Relaxed structures from a DFT study of these cases:
- CdSnO3 (Pnma)
- perovskite CdSnO3; stress-free
- ilmenite-type CdSnO3; stress-free
- 4H hexagonal CdSnO3; stress-free
- defect-pyrochlore CdSnO3; stress-free

They can include metastable forms, forms that only their symmetry keeps from distorting, and reference structures, such as a clean host or a free molecule. Many lattices were held, and may come from another functional. Learned potentials proposed many of the starting structures, and made any amorphous part.

A crystal, started in the perovskite structure (CdSnO3), relaxed in PBEsol with the lattice free:
{"group": "Pnma", "cell": {"a": 5.595, "b": 7.914, "c": 5.475}, "sites": [["Cd", "4c", 0.0472, 0.75, 0.5121], ["O", "4c", 0.0542, 0.25, 0.8843], ["O", "8d", 0.1965, 0.0624, 0.3069], ["Sn", "4a", 0, 0, 0]]}

A crystal, started in the perovskite structure (CdSnO3), relaxed in r2SCAN+rVV10 with the lattice free:
{"group": "Pnma", "cell": {"a": 5.588, "b": 7.883, "c": 5.463}, "sites": [["Cd", "4c", 0.0467, 0.75, 0.5117], ["O", "4c", 0.0505, 0.25, 0.887], ["O", "8d", 0.1971, 0.0604, 0.3064], ["Sn", "4a", 0, 0, 0]]}

A crystal, started in the perovskite structure (CdSnO3), relaxed in LDA with the lattice free:
{"group": "Pnma", "cell": {"a": 5.542, "b": 7.837, "c": 5.422}, "sites": [["Cd", "4c", 0.0478, 0.75, 0.5124], ["O", "4c", 0.0553, 0.25, 0.8831], ["O", "8d", 0.1962, 0.0631, 0.3074], ["Sn", "4a", 0, 0, 0]]}

A crystal, started in the ilmenite structure (CdSnO3), relaxed in PBEsol with the lattice free:
{"group": "R-3", "cell": {"a": 5.481, "c": 14.952}, "sites": [["Cd", "6c", 0, 0, 0.3664], ["O", "18f", 0.0212, 0.6366, 0.4227], ["Sn", "6c", 0, 0, 0.1538]]}

A crystal, started in the ilmenite structure (CdSnO3), loosely relaxed in r2SCAN+rVV10 with the lattice free:
{"group": "R-3", "cell": {"a": 5.469, "c": 14.92}, "sites": [["Cd", "6c", 0, 0, 0.3662], ["O", "18f", 0.0206, 0.6356, 0.423], ["Sn", "6c", 0, 0, 0.1538]]}

A crystal, started in the ilmenite structure (CdSnO3), loosely relaxed in LDA with the lattice free:
{"group": "R-3", "cell": {"a": 5.434, "c": 14.748}, "sites": [["Cd", "6c", 0, 0, 0.3662], ["O", "18f", 0.022, 0.6377, 0.4224], ["Sn", "6c", 0, 0, 0.1532]]}

A crystal, started in the hexagonal perovskite structure (CdSnO3), relaxed in PBEsol with the lattice free:
{"group": "P31c", "cell": {"a": 5.547, "c": 9.896}, "sites": [["Cd", "2a", 0, 0, 0.1013], ["Cd", "2b", "1/3", "2/3", 0.7652], ["O", "6c", 0.0076, 0.363, 0.9759], ["O", "6c", 0.0695, 0.6926, 0.2274], ["Sn", "2b", "1/3", "2/3", 0.0832], ["Sn", "2b", "1/3", "2/3", 0.3803]]}

A crystal, started in the hexagonal perovskite structure (CdSnO3), loosely relaxed in r2SCAN+rVV10 with the lattice free:
{"group": "P31c", "cell": {"a": 5.538, "c": 9.863}, "sites": [["Cd", "2a", 0, 0, 0.0998], ["Cd", "2b", "1/3", "2/3", 0.7642], ["O", "6c", 0.0068, 0.366, 0.9765], ["O", "6c", 0.0713, 0.6946, 0.2277], ["Sn", "2b", "1/3", "2/3", 0.0835], ["Sn", "2b", "1/3", "2/3", 0.3799]]}

A crystal, started in the hexagonal perovskite structure (CdSnO3), loosely relaxed in LDA with the lattice free:
{"group": "P31c", "cell": {"a": 5.489, "c": 9.806}, "sites": [["Cd", "2a", 0, 0, 0.1016], ["Cd", "2b", "1/3", "2/3", 0.7665], ["O", "6c", 0.008, 0.3617, 0.9755], ["O", "6c", 0.0686, 0.6921, 0.2273], ["Sn", "2b", "1/3", "2/3", 0.0829], ["Sn", "2b", "1/3", "2/3", 0.3803]]}

A crystal, started in the pyrochlore structure (CdSnO3), relaxed in PBEsol with the lattice free:
{"group": "Fd-3m", "origin": 2, "cell": {"a": 10.301}, "sites": [["Cd", "16d", 0, 0, 0.5], ["O", "48f", 0.0937, 0.375, 0.375], ["Sn", "16c", 0, 0, 0]]}

A crystal, started in the pyrochlore structure (CdSnO3), loosely relaxed in r2SCAN+rVV10 with the lattice free:
{"group": "Fd-3m", "origin": 2, "cell": {"a": 10.277}, "sites": [["Cd", "16d", 0, 0, 0.5], ["O", "48f", 0.0924, 0.375, 0.375], ["Sn", "16c", 0, 0, 0]]}

A crystal, started in the pyrochlore structure (CdSnO3), loosely relaxed in LDA with the lattice free:
{"group": "Fd-3m", "origin": 2, "cell": {"a": 10.197}, "sites": [["Cd", "16d", 0, 0, 0.5], ["O", "48f", 0.0946, 0.375, 0.375], ["Sn", "16c", 0, 0, 0]]}
